Relaxed structures from a DFT study of the etch step O3(g) → O (on 2 C) + O2 (near the surface, with no covalent bond to it) (O3 breaking its O-O bond) on a free sheet of graphene

They can include metastable forms and reference structures, such as a clean host or a free molecule. Learned potentials proposed many of the starting structures, and made any amorphous part.

A slab (C50O3, net moment 0.3 μB), relaxed in r2SCAN+rVV10 with the first atom held:
53
Lattice="12.2736 0 0 -6.1368 10.6293 0 0 0 17.5" pbc="T T F"
C 0 0 6.001
C 2.455 -0.001 6.003
C 4.909 -0.001 6.009
C 7.364 -0.001 6.011
C 9.819 -0.001 6.007
C 0 1.417 5.99
C 2.454 1.417 5.993
C 4.909 1.416 6.006
C 7.365 1.416 6.01
C 9.82 1.417 6.004
C -1.226 2.126 5.994
C 1.227 2.125 5.983
C 3.682 2.125 5.997
C 6.137 2.125 6.008
C 8.592 2.125 6.007
C -1.226 3.542 5.988
C 1.227 3.542 5.976
C 3.681 3.543 5.993
C 6.137 3.542 6.007
C 8.593 3.542 6.006
C -2.453 4.25 5.999
C 0 4.251 5.979
C 2.454 4.251 5.982
C 4.909 4.251 6.002
C 7.365 4.251 6.008
C -2.454 5.667 6.002
C 0.001 5.667 5.989
C 2.455 5.668 5.99
C 4.909 5.668 6.004
C 7.365 5.668 6.009
C -3.681 6.376 6.008
C -1.226 6.376 5.999
C 1.227 6.375 5.994
C 3.681 6.376 6.001
C 6.137 6.376 6.009
C -3.682 7.794 6.009
C -1.227 7.793 6.006
C 1.228 7.793 6.004
C 3.682 7.794 6.007
C 6.137 7.794 6.009
C -4.909 8.503 6.009
C -2.454 8.502 6.009
C 0 8.502 6.007
C 2.455 8.502 6.008
C 4.909 8.503 6.009
C -4.909 9.92 6.005
C -2.455 9.92 6.008
C 0 9.919 6.01
C 2.455 9.919 6.01
C 4.91 9.92 6.006
O 0.373 2.759 8.869
O 1.564 4.593 8.858
O 1.393 3.402 9.306
